Relaxed structures: P63/mmc Co(0001) on I4/mmm MoSi2(001)

12 cells of Co(0001) on 6 of MoSi2(001), with [11-20] along [120]; the film is strained by +2.0% and −4.8% in the plane and +1.6% along its normal. The learned potential PET-MAD placed the film on the substrate, for up to three pairs of terminations. DFT then relaxed up to 6 Å on each side of the interface, with the rest of the substrate held and the rest of the film rigid, and the same atoms of each slab alone.

The interface (Co72Mo18Si36), relaxed in r2SCAN+rVV10:
126
Lattice="3.1979 6.3958 0 -6.3958 6.3958 0 0 0 35.84" pbc="T T F"
Si -1.596 1.596 6.854
Si -4.794 4.794 6.854
Si -1.597 4.794 6.854
Si 1.601 4.794 6.854
Si -4.794 7.992 6.854
Si -1.597 7.992 6.854
Mo 0 3.196 8.094
Mo -3.198 6.394 8.094
Mo 0 6.394 8.094
Mo 3.198 6.394 8.094
Mo -3.198 9.592 8.094
Mo 0 9.592 8.094
Si -1.599 1.598 9.35
Si -4.796 4.796 9.35
Si -1.599 4.795 9.35
Si 1.599 4.795 9.35
Si -4.796 7.993 9.35
Si -1.598 7.993 9.35
Si 0 0 10.653
Si -3.198 3.198 10.653
Si 0 3.198 10.653
Si -3.198 6.396 10.653
Si 0 6.396 10.653
Si -3.198 9.594 10.653
Mo -1.599 1.599 11.925
Mo -4.797 4.797 11.925
Mo -1.599 4.797 11.925
Mo 1.599 4.797 11.925
Mo -4.797 7.995 11.925
Mo -1.599 7.995 11.925
Si -3.197 3.196 13.22
Si 0.003 3.2 13.218
Si -6.393 6.394 13.233
Si -3.202 6.407 13.226
Si 0.006 6.386 13.228
Si -3.198 9.591 13.214
Si -4.783 4.81 14.527
Si -1.617 4.821 14.526
Si 1.614 4.805 14.541
Si -4.811 7.991 14.54
Si -1.571 7.971 14.529
Si 1.598 7.974 14.532
Mo -3.189 3.192 15.814
Mo -0.034 3.203 15.78
Mo -3.206 6.439 15.847
Mo -3.161 9.586 15.758
Mo -6.385 6.392 15.867
Mo 0.014 6.356 15.855
Si -4.764 4.791 17.012
Si -1.661 4.84 17.012
Si -1.544 7.984 17.035
Si 1.598 7.969 17.024
Si 1.659 4.595 17.052
Si -4.834 8.181 17.062
Co -1.913 3.24 18.673
Co -1.185 9.595 18.73
Co 0.472 3.261 18.795
Co -3.287 5.323 18.778
Co 0.147 7.506 18.771
Co -3.569 9.583 18.78
Co -2.588 11.774 18.903
Co -0.546 1.094 18.952
Co -0.827 5.406 19.002
Co 1.48 5.46 19.045
Co -2.262 7.403 19.043
Co -4.585 7.362 19.073
Co -0.834 2.493 20.83
Co -4.542 4.57 20.793
Co -2.139 4.572 20.82
Co -0.033 8.876 20.774
Co 0.277 4.555 20.91
Co -1.064 6.732 20.937
Co 1.294 6.785 20.92
Co -4.833 8.848 20.866
Co -2.438 8.851 20.861
Co -3.73 10.932 20.878
Co -5.91 6.69 20.962
Co -3.476 6.656 21.004
Co -0.591 1.13 22.935
Co -1.918 3.241 22.905
Co 0.483 3.239 22.933
Co -3.242 5.342 22.942
Co -0.851 5.371 22.925
Co 1.548 5.388 22.908
Co -4.592 7.508 22.938
Co -2.195 7.513 22.938
Co 0.199 7.532 22.938
Co -3.52 9.628 22.925
Co -1.116 9.631 22.876
Co -2.44 11.75 22.924
Co -0.761 2.48 24.916
Co -4.492 4.612 24.916
Co -2.094 4.612 24.916
Co 0.305 4.612 24.916
Co -5.825 6.744 24.916
Co -3.426 6.744 24.916
Co -1.028 6.744 24.916
Co 1.371 6.744 24.916
Co -4.759 8.876 24.916
Co -2.36 8.876 24.916
Co 0.038 8.876 24.916
Co -3.693 11.008 24.916
Co -0.673 1.059 26.948
Co -2.005 3.191 26.948
Co 0.393 3.191 26.948
Co -3.338 5.323 26.948
Co -0.939 5.323 26.948
Co 1.459 5.323 26.948
Co -4.67 7.455 26.948
Co -2.272 7.455 26.948
Co 0.127 7.455 26.948
Co -3.604 9.587 26.948
Co -1.206 9.587 26.948
Co -2.538 11.719 26.948
Co -0.761 2.48 28.981
Co -4.492 4.612 28.981
Co -2.094 4.612 28.981
Co 0.305 4.612 28.981
Co -5.825 6.744 28.981
Co -3.426 6.744 28.981
Co -1.028 6.744 28.981
Co 1.371 6.744 28.981
Co -4.759 8.876 28.981
Co -2.36 8.876 28.981
Co 0.038 8.876 28.981
Co -3.693 11.008 28.981

The strained slab of P63/mmc Co(0001) alone (Co72), relaxed in r2SCAN+rVV10:
72
Lattice="3.1979 6.3958 0 -6.3958 6.3958 0 0 0 24" pbc="T T F"
Co -0.618 1.077 7.013
Co -1.95 3.209 7.013
Co 0.448 3.209 7.013
Co -3.283 5.341 7.013
Co -0.884 5.341 7.013
Co 1.514 5.341 7.013
Co -4.615 7.473 7.013
Co -2.217 7.473 7.013
Co 0.181 7.473 7.013
Co -3.549 9.605 7.013
Co -1.151 9.605 7.013
Co -2.483 11.737 7.013
Co -0.768 2.463 8.963
Co -4.498 4.595 8.963
Co -2.1 4.595 8.963
Co 0.299 4.595 8.963
Co -5.831 6.727 8.963
Co -3.432 6.727 8.963
Co -1.034 6.727 8.963
Co 1.364 6.727 8.963
Co -4.765 8.859 8.963
Co -2.366 8.859 8.963
Co 0.032 8.859 8.963
Co -3.699 10.991 8.963
Co -0.558 1.119 11.027
Co -1.89 3.251 11.027
Co 0.508 3.251 11.027
Co -3.223 5.382 11.027
Co -0.824 5.382 11.027
Co 1.574 5.382 11.027
Co -4.555 7.514 11.027
Co -2.157 7.514 11.027
Co 0.242 7.514 11.027
Co -3.489 9.646 11.027
Co -1.091 9.646 11.027
Co -2.423 11.778 11.027
Co -0.73 2.49 13.016
Co -4.46 4.622 13.016
Co -2.062 4.622 13.016
Co 0.337 4.622 13.016
Co -5.793 6.753 13.016
Co -3.394 6.753 13.016
Co -0.996 6.753 13.016
Co 1.402 6.753 13.016
Co -4.727 8.885 13.016
Co -2.328 8.885 13.016
Co 0.07 8.885 13.016
Co -3.661 11.017 13.016
Co -0.641 1.068 15.049
Co -1.973 3.2 15.049
Co 0.425 3.2 15.049
Co -3.306 5.332 15.049
Co -0.907 5.332 15.049
Co 1.491 5.332 15.049
Co -4.638 7.464 15.049
Co -2.24 7.464 15.049
Co 0.159 7.464 15.049
Co -3.572 9.596 15.049
Co -1.174 9.596 15.049
Co -2.506 11.728 15.049
Co -0.73 2.49 17.081
Co -4.46 4.622 17.081
Co -2.062 4.622 17.081
Co 0.337 4.622 17.081
Co -5.793 6.753 17.081
Co -3.394 6.753 17.081
Co -0.996 6.753 17.081
Co 1.402 6.753 17.081
Co -4.727 8.885 17.081
Co -2.328 8.885 17.081
Co 0.07 8.885 17.081
Co -3.661 11.017 17.081
